Relaxed structures from a DFT study of C on As's site at the Ga core of the 90° Shockley partial in GaAs (F-43m)

They can include metastable forms and reference structures, such as a clean host or a free molecule. Learned potentials proposed many of the starting structures, and made any amorphous part.

The defect in the dipole's cell (As287CGa288, charge -1), relaxed in r2SCAN:
576
Lattice="19.6274 -19.6999 0.0151 21.968 19.6999 -0.0305 0 0 16.0337" pbc="T T T"
As 20.435 -16.822 0.012
Ga 22.731 -15.998 0.011
As 15.681 -13.524 0.011
As 22.629 -13.54 0.008
Ga 18.004 -12.702 0.012
As 10.98 -10.241 0.021
As 17.97 -10.24 0.008
Ga 20.294 -9.43 0.006
As 20.326 -6.972 0.006
As 27.204 -6.998 0
Ga 22.645 -6.153 0.003
Ga 29.509 -6.213 0.02
Ga 8.595 -6.105 0.017
As 29.563 -3.752 0.013
As 8.505 -3.651 0.014
As 22.766 -3.693 0.001
Ga 3.81 -2.864 0.014
Ga 18.187 -2.855 -0.004
Ga 25.085 -2.866 -0.006
As 18.531 -0.418 -0.005
Ga 1.106 0.417 0.022
As 35.445 2.831 0.005
Ga 37.759 3.717 -0.011
As 30.598 6.11 0.03
As 16.699 6.169 -0.007
As 23.569 6.159 -0.006
Ga 18.985 6.979 -0.006
Ga 25.899 6.974 0
Ga 32.936 6.968 -0.001
As 19.017 9.429 0
As 25.941 9.436 -0.003
Ga 14.43 10.188 0.02
Ga 21.311 10.258 -0.007
Ga 28.267 10.265 0.01
As 21.277 12.716 -0.011
As 28.245 12.729 -0.007
Ga 16.685 13.455 -0.011
Ga 23.579 13.542 -0.013
As 23.471 15.999 -0.022
Ga 18.846 16.797 -0.021
As 3.447 -0.414 0.077
Ga 7.925 0.4 0.05
Ga 30.58 3.623 0.085
As 14.403 12.632 0.066
Ga 31.871 -3.021 0.215
Ga 13.919 0.643 0.245
As 32.427 -0.629 0.723
Ga 11.672 0.606 1.283
As 34.721 -0.618 1.742
Ga 12.179 -6.036 1.942
As 12.242 -3.557 1.85
As 28.789 -0.48 1.95
Ga 24.321 0.426 1.931
As 10.982 2.922 1.889
Ga 6.525 3.747 1.948
Ga 13.223 3.81 1.925
Ga 8.721 6.994 1.938
As 16.986 -16.811 2.013
Ga 19.294 -15.98 2.019
As 19.173 -13.526 2.014
As 26.058 -13.512 1.985
Ga 14.472 -12.733 2.016
Ga 21.484 -12.714 2.011
As 14.466 -10.25 2.009
As 21.443 -10.258 2.009
As 28.315 -10.272 1.985
Ga 30.63 -9.539 1.99
Ga 9.815 -9.379 2.03
Ga 16.8 -9.413 2.011
Ga 23.748 -9.437 2.009
As 30.612 -7.104 2.004
As 23.772 -6.983 2.007
As 9.829 -6.889 2.016
As 16.835 -6.942 2.01
Ga 26.078 -6.181 2.002
Ga 19.178 -6.144 2.01
As 5.026 -3.666 2.026
As 19.304 -3.686 2.013
As 26.168 -3.722 2
Ga 35.104 -3.039 2.007
Ga 21.641 -2.854 1.999
Ga 28.472 -2.941 2.016
Ga 14.687 -2.788 1.974
As 21.969 -0.407 1.98
Ga 17.503 0.413 2.03
Ga 39.271 0.434 1.972
As 4.261 2.873 1.994
As 17.704 2.868 1.998
As 24.617 2.874 1.979
Ga 34.152 3.58 2.009
Ga 20.003 3.694 1.998
Ga 26.992 3.67 1.994
As 27.08 6.14 1.999
As 34.099 6.082 1.995
As 13.275 6.227 1.994
As 20.119 6.15 2
Ga 29.429 6.948 2.04
Ga 15.579 6.97 2
Ga 22.424 6.983 2.001
As 15.581 9.41 2.023
As 22.467 9.443 2
As 29.46 9.436 2.014
Ga 17.867 10.233 2.006
Ga 24.781 10.271 2.001
As 17.83 12.683 2.006
As 24.759 12.733 1.995
Ga 20.113 13.521 1.995
Ga 27.078 13.573 2.001
As 20.003 15.976 1.983
Ga 22.283 16.817 1.981
As 21.956 19.275 1.986
Ga 32.892 -6.314 2.113
Ga 7.349 -2.787 2.062
As 15.211 -0.382 2.055
Ga 4.657 0.423 2.062
As 31.703 2.774 2.138
As 32.854 -3.879 2.238
As 7.04 -0.334 2.197
Ga 31.032 0.396 2.453
As 11.761 -0.354 3.627
Ga 11.2 -2.739 3.914
As 38.073 -0.428 3.914
Ga 27.643 0.403 3.903
Ga 35.69 0.417 3.88
Ga 9.88 3.791 3.925
As 9.856 6.223 3.942
As 20.455 -16.819 4.018
Ga 22.756 -15.996 4.022
As 15.676 -13.535 4.016
As 22.629 -13.545 4.015
Ga 18 -12.705 4.015
Ga 24.925 -12.731 4.008
As 10.98 -10.254 4.027
As 24.874 -10.283 4.008
As 17.968 -10.243 4.014
Ga 27.173 -9.492 3.998
Ga 13.304 -9.375 4.006
Ga 20.293 -9.436 4.011
As 27.164 -7.055 4.005
As 20.326 -6.979 4.01
As 13.323 -6.887 3.984
Ga 29.477 -6.357 4.013
Ga 22.641 -6.152 4.007
Ga 15.681 -6.092 4.02
Ga 8.673 -5.992 4.028
As 29.465 -3.935 4.002
As 36.235 -3.771 4.031
As 22.758 -3.696 4.002
As 15.777 -3.629 4.028
As 8.702 -3.486 4.031
Ga 3.785 -2.875 4.019
Ga 25.073 -2.877 3.998
Ga 18.162 -2.843 4.016
As 3.446 -0.419 4.016
As 25.344 -0.422 3.973
Ga 1.129 0.424 3.994
Ga 14.059 0.41 4.043
Ga 20.871 0.421 4.022
As 28.134 2.829 4.024
As 14.276 2.88 3.96
As 21.143 2.872 4.002
As 35.415 2.861 3.996
As 7.591 2.996 3.99
Ga 16.573 3.677 4
Ga 23.472 3.701 3.995
Ga 37.755 3.706 3.978
As 16.677 6.134 4.011
As 23.588 6.163 4
Ga 12.149 6.998 4.004
Ga 18.974 6.954 4.005
Ga 25.917 6.988 4.002
Ga 32.936 6.952 4.009
As 12.135 9.427 4.01
As 19.008 9.409 4.007
As 25.966 9.458 4.001
Ga 14.443 10.181 4.038
Ga 21.303 10.247 4.005
Ga 28.297 10.305 4.01
As 21.269 12.704 4
As 28.306 12.789 4
Ga 16.686 13.476 4.019
Ga 23.57 13.532 3.996
As 23.455 15.988 3.987
Ga 18.849 16.817 3.98
As 18.526 -0.403 4.074
Ga 30.559 3.614 4.132
As 30.591 6.101 4.073
As 14.423 12.613 4.078
Ga 31.67 -3.051 4.242
Ga 8.081 0.605 4.288
As 31.154 -0.644 4.769
Ga 10.319 0.595 5.332
As 28.85 -0.628 5.761
As 34.775 -0.481 5.927
Ga 39.249 0.422 5.928
As 10.954 2.916 5.914
As 16.963 -16.82 6.015
Ga 19.279 -15.992 6.018
As 19.163 -13.534 6.02
As 26.057 -13.511 6.029
Ga 14.508 -12.691 6.02
Ga 21.476 -12.723 6.02
As 21.435 -10.266 6.017
As 28.318 -10.273 6.005
As 14.483 -10.222 6.008
Ga 30.626 -9.518 6.045
Ga 9.815 -9.384 6.031
Ga 16.814 -9.403 6.02
Ga 23.739 -9.448 6.009
As 30.61 -7.08 6.045
As 23.758 -6.997 6.011
As 9.828 -6.894 6.03
As 16.848 -6.94 6.019
Ga 26.064 -6.21 6.01
Ga 19.188 -6.144 6.014
Ga 12.176 -6.038 6.009
As 26.128 -3.762 6.009
As 5 -3.696 6.015
As 19.315 -3.691 6.011
As 12.231 -3.554 6.008
Ga 28.428 -3.035 5.983
Ga 21.65 -2.86 6.011
Ga 35.077 -2.948 6.018
Ga 7.309 -2.806 6.016
As 21.985 -0.414 6.02
Ga 24.301 0.438 5.998
As 4.258 2.878 6.02
As 17.684 2.866 6.012
As 24.6 2.884 6.016
Ga 6.534 3.748 6.033
Ga 13.247 3.7 6.021
Ga 19.997 3.683 6.007
Ga 26.959 3.698 6.005
Ga 34.231 3.696 6.038
As 13.262 6.149 5.999
As 20.114 6.143 6.011
As 27.069 6.16 6.015
As 34.153 6.16 6.012
Ga 15.559 6.943 6.027
Ga 8.726 6.986 5.97
Ga 22.423 6.972 6.005
Ga 29.413 6.976 6.049
As 15.574 9.39 6.04
As 22.464 9.432 6.007
As 29.453 9.454 6.023
Ga 17.865 10.213 6.013
Ga 24.778 10.256 6.005
As 17.837 12.662 6.01
As 24.749 12.716 6
Ga 20.113 13.526 6.002
Ga 27.065 13.55 5.998
As 20.004 15.986 5.989
Ga 22.286 16.826 5.99
As 21.973 19.287 5.963
Ga 32.9 -6.302 6.093
Ga 14.644 -2.761 6.059
As 6.753 -0.397 6.095
Ga 4.474 0.414 6.055
Ga 17.326 0.422 6.07
As 32.867 -3.865 6.172
As 14.934 -0.317 6.193
As 31.904 2.826 6.151
Ga 32.547 0.442 6.459
As 10.201 -0.382 7.644
Ga 10.817 -2.763 7.917
As 25.505 -0.423 7.938
Ga 27.895 0.415 7.897
Ga 35.928 0.393 7.882
As 20.435 -16.822 8.026
Ga 22.731 -15.998 8.026
As 15.68 -13.524 8.027
As 22.629 -13.54 8.024
Ga 18.004 -12.701 8.028
Ga 24.915 -12.685 8.018
As 10.98 -10.241 8.04
As 17.97 -10.24 8.025
As 24.883 -10.24 8.016
Ga 13.315 -9.397 8.018
Ga 20.293 -9.43 8.022
Ga 27.19 -9.448 8.007
As 20.326 -6.972 8.023
As 27.204 -6.998 8.016
As 13.355 -6.923 7.996
Ga 22.645 -6.153 8.018
Ga 29.509 -6.213 8.035
Ga 8.594 -6.107 8.035
Ga 15.699 -6.098 8.03
As 29.563 -3.752 8.028
As 36.226 -3.8 8.005
As 8.504 -3.653 8.036
As 22.766 -3.693 8.017
As 15.819 -3.635 8.038
Ga 3.809 -2.865 8.032
Ga 18.188 -2.856 8.02
Ga 25.085 -2.866 8.009
As 18.532 -0.418 8.018
As 38.224 -0.436 7.965
Ga 1.104 0.417 8.037
Ga 20.846 0.424 8.003
As 35.445 2.831 8.02
As 7.678 2.881 8.018
As 21.098 2.874 8.035
As 28.178 2.856 7.983
Ga 16.623 3.723 8.027
Ga 23.437 3.703 8.02
Ga 37.759 3.717 8.004
Ga 9.943 3.758 7.968
As 30.599 6.11 8.048
As 9.855 6.192 7.971
As 16.7 6.169 8.035
As 23.569 6.159 8.017
Ga 12.17 6.91 8.038
Ga 18.985 6.979 8.017
Ga 25.899 6.974 8.02
Ga 32.936 6.969 8.017
As 12.147 9.36 8.022
As 19.018 9.429 8.021
As 25.941 9.436 8.017
Ga 14.429 10.187 8.048
Ga 21.311 10.258 8.011
Ga 28.267 10.265 8.028
As 21.277 12.716 8.008
As 28.244 12.728 8.012
Ga 16.685 13.455 8.009
Ga 23.579 13.542 8.005
As 23.471 15.998 7.995
Ga 18.846 16.797 7.997
As 3.444 -0.414 8.092
Ga 7.913 0.399 8.077
As 14.338 3.019 8.106
Ga 30.58 3.623 8.101
As 14.403 12.631 8.086
Ga 31.871 -3.021 8.231
Ga 13.891 0.632 8.277
As 32.427 -0.629 8.74
Ga 11.651 0.599 9.336
As 34.721 -0.617 9.758
As 12.248 -3.536 9.874
Ga 24.321 0.424 9.95
As 16.983 -16.812 10.028
Ga 19.291 -15.981 10.032
As 19.172 -13.528 10.029
As 26.053 -13.511 10.006
Ga 14.473 -12.734 10.033
Ga 21.482 -12.714 10.026
As 14.467 -10.251 10.027
As 21.443 -10.259 10.024
As 28.311 -10.269 10.007
Ga 30.623 -9.526 10.018
Ga 9.816 -9.374 10.048
Ga 16.803 -9.418 10.031
Ga 23.747 -9.436 10.024
As 30.608 -7.094 10.024
As 23.772 -6.983 10.022
As 9.831 -6.881 10.036
As 16.84 -6.948 10.037
Ga 26.078 -6.18 10.017
Ga 19.18 -6.143 10.029
Ga 12.18 -6.02 9.965
As 5.024 -3.668 10.044
As 19.307 -3.685 10.033
As 26.168 -3.721 10.014
Ga 35.104 -3.038 10.024
Ga 21.644 -2.856 10.017
Ga 28.472 -2.939 10.03
Ga 14.676 -2.718 10.029
As 28.79 -0.478 9.965
As 21.969 -0.409 10.001
Ga 17.487 0.429 10.037
Ga 39.271 0.433 9.988
As 4.245 2.871 10.015
As 11.064 2.932 9.956
As 24.623 2.872 10.005
Ga 34.154 3.58 10.025
Ga 6.505 3.747 9.979
Ga 19.943 3.691 10.05
Ga 26.996 3.67 10.014
As 20.108 6.144 10.023
As 27.083 6.14 10.017
As 34.1 6.082 10.012
Ga 8.717 6.996 9.971
Ga 22.415 6.978 10.022
As 15.577 9.402 10.044
As 22.462 9.438 10.019
As 29.462 9.438 10.032
Ga 17.862 10.226 10.028
Ga 24.776 10.268 10.02
As 17.828 12.678 10.025
As 24.757 12.73 10.013
Ga 20.11 13.517 10.014
Ga 27.075 13.572 10.02
As 20.001 15.974 10.001
Ga 22.281 16.815 9.998
As 21.955 19.274 10.002
Ga 32.891 -6.311 10.131
Ga 7.347 -2.788 10.086
As 15.184 -0.296 10.132
Ga 4.647 0.421 10.08
As 17.626 2.878 10.077
As 13.291 6.123 10.06
Ga 29.431 6.95 10.058
Ga 15.557 6.961 10.05
As 7.025 -0.338 10.216
As 31.705 2.774 10.154
As 32.854 -3.877 10.255
Ga 13.386 3.654 10.331
Ga 31.033 0.396 10.469
As 11.869 -0.296 11.671
Ga 11.243 -2.678 11.937
As 38.073 -0.429 11.931
Ga 27.644 0.402 11.92
Ga 35.691 0.417 11.896
Ga 9.873 3.774 11.937
As 20.444 -16.821 12.035
Ga 22.741 -15.996 12.038
As 15.677 -13.536 12.032
As 22.623 -13.545 12.031
Ga 18.002 -12.71 12.031
Ga 24.917 -12.728 12.024
As 10.982 -10.251 12.044
As 24.87 -10.28 12.025
As 17.972 -10.25 12.03
Ga 27.167 -9.487 12.015
Ga 13.305 -9.371 12.022
Ga 20.294 -9.437 12.028
As 27.161 -7.051 12.022
As 20.33 -6.98 12.027
As 13.325 -6.882 12
Ga 29.472 -6.345 12.028
Ga 22.644 -6.154 12.024
Ga 15.681 -6.082 12.037
Ga 8.68 -5.973 12.045
As 29.462 -3.927 12.018
As 36.235 -3.771 12.048
As 22.761 -3.698 12.019
As 15.781 -3.616 12.045
As 8.72 -3.463 12.049
Ga 3.781 -2.879 12.036
Ga 25.075 -2.878 12.015
Ga 18.165 -2.83 12.033
As 3.441 -0.423 12.035
As 25.346 -0.424 11.99
Ga 1.126 0.422 12.012
Ga 20.858 0.416 12.039
As 28.142 2.828 12.041
C 14.286 2.903 11.997
As 21.132 2.867 12.02
As 35.415 2.861 12.013
As 7.58 2.992 12.007
Ga 16.202 3.544 12.014
Ga 23.463 3.699 12.012
Ga 37.755 3.705 11.995
As 16.633 6.04 12.027
As 9.864 6.215 11.959
As 23.586 6.161 12.017
Ga 18.923 6.908 12.022
Ga 12.164 6.999 12.016
Ga 25.916 6.988 12.018
Ga 32.938 6.954 12.026
As 12.132 9.429 12.025
As 18.989 9.376 12.023
As 25.967 9.459 12.018
Ga 21.284 10.228 12.022
Ga 28.298 10.31 12.027
As 21.261 12.691 12.017
As 28.311 12.796 12.017
Ga 16.686 13.476 12.035
Ga 23.562 13.524 12.013
As 23.45 15.982 12.004
Ga 18.848 16.817 11.997
As 18.513 -0.393 12.089
Ga 14.121 0.855 12.052
Ga 30.564 3.615 12.149
As 30.594 6.102 12.09
Ga 14.438 10.183 12.054
As 14.422 12.616 12.095
Ga 31.67 -3.048 12.259
Ga 8.078 0.6 12.298
As 31.154 -0.642 12.786
Ga 10.328 0.606 13.304
Ga 13.383 3.581 13.672
As 28.851 -0.626 13.78
As 34.775 -0.48 13.944
Ga 39.249 0.421 13.946
As 11.021 2.908 13.883
As 16.961 -16.821 14.034
Ga 19.276 -15.993 14.038
As 19.163 -13.536 14.039
As 26.052 -13.509 14.041
Ga 14.509 -12.692 14.036
Ga 21.475 -12.723 14.038
As 21.434 -10.267 14.035
As 28.314 -10.271 14.018
As 14.485 -10.224 14.023
Ga 30.618 -9.501 14.046
Ga 9.816 -9.379 14.046
Ga 16.817 -9.408 14.032
Ga 23.738 -9.447 14.027
As 23.758 -6.996 14.03
As 9.83 -6.887 14.045
As 16.854 -6.947 14.025
Ga 26.064 -6.209 14.028
Ga 19.19 -6.143 14.029
Ga 12.178 -6.029 14.023
As 26.129 -3.761 14.028
As 4.999 -3.697 14.031
As 19.317 -3.69 14.024
As 12.238 -3.543 14.024
Ga 28.427 -3.033 14.003
Ga 21.653 -2.862 14.026
Ga 35.077 -2.946 14.035
Ga 7.308 -2.805 14.025
Ga 14.632 -2.697 14.039
As 21.985 -0.417 14.033
Ga 24.3 0.436 14.014
As 4.241 2.876 14.032
As 17.605 2.876 13.969
As 24.607 2.882 14.023
Ga 6.511 3.749 14.035
Ga 19.937 3.678 13.992
Ga 26.964 3.698 14.018
As 13.273 6.072 13.97
As 20.102 6.136 14.021
As 27.072 6.16 14.03
As 34.154 6.159 14.028
Ga 15.54 6.936 14.009
Ga 8.722 6.987 13.971
Ga 22.413 6.966 14.017
As 22.459 9.426 14.022
As 29.455 9.456 14.039
Ga 17.859 10.207 14.025
Ga 24.774 10.254 14.02
As 17.836 12.657 14.025
As 24.747 12.714 14.015
Ga 20.111 13.523 14.018
Ga 27.063 13.55 14.013
As 20.003 15.984 14.006
Ga 22.285 16.825 14.006
As 21.973 19.286 13.982
As 30.606 -7.067 14.057
Ga 32.899 -6.299 14.109
As 6.753 -0.398 14.11
As 14.906 -0.238 14.148
Ga 4.474 0.412 14.071
Ga 17.309 0.437 14.094
Ga 34.233 3.696 14.056
Ga 29.415 6.978 14.065
As 15.571 9.383 14.052
As 32.867 -3.862 14.189
As 31.906 2.826 14.169
Ga 32.548 0.442 14.476
As 10.212 -0.375 15.632
Ga 10.816 -2.756 15.926
Ga 27.896 0.414 15.916
Ga 35.928 0.393 15.9
As 14.331 3.02 15.928
Ga 9.937 3.754 15.905
Ga 24.915 -12.685 16.032
As 24.883 -10.24 16.034
Ga 13.315 -9.4 16.031
Ga 27.19 -9.448 16.021
As 13.356 -6.927 16.005
Ga 15.699 -6.1 16.023
As 36.226 -3.8 16.021
As 15.819 -3.636 16.003
As 25.505 -0.423 15.955
As 38.223 -0.436 15.983
Ga 20.846 0.424 16.014
As 7.673 2.881 16
As 21.1 2.874 16.006
As 28.178 2.856 15.999
Ga 16.618 3.724 16.019
Ga 23.438 3.704 16.016
As 9.854 6.188 15.968
Ga 12.165 6.921 15.972
As 12.144 9.368 16.007
